Relaxed point defects in MgPd3 (I4/mmm)

Each is one defect in a periodic cell, named by the atoms that it adds and removes. Nearby atoms may have rearranged, and its site needn't be the most stable one. Unless it was free, the lattice is the bulk crystal's, which may come from another functional.

One interstitial B atom (BMg4Pd12), relaxed in r2SCAN with the lattice free:
17
Lattice="4.0169 4.0169 0 4.0139 -4.0139 0 -10.0347 10.0347 -7.8277" pbc="T T T"
Pd -6.078 8.021 -7.82
B -4.012 8.019 -7.82
Pd -8.025 9.968 -7.82
Pd -4.014 10.085 -7.82
Pd -5.961 12.032 -7.82
Mg -2.004 10.028 -5.865
Mg -2.005 6.012 -5.842
Pd -4.012 8.019 -5.767
Pd 0.003 8.021 -5.815
Pd -0.008 1.989 -3.907
Pd -2.015 3.996 -3.907
Pd 2.018 4.015 -3.907
Pd 0.011 6.022 -3.907
Pd 2.008 1.999 -2.047
Mg 0.001 4.006 -1.971
Pd 2.01 6.014 -1.998
Mg 4.017 4.007 -1.948
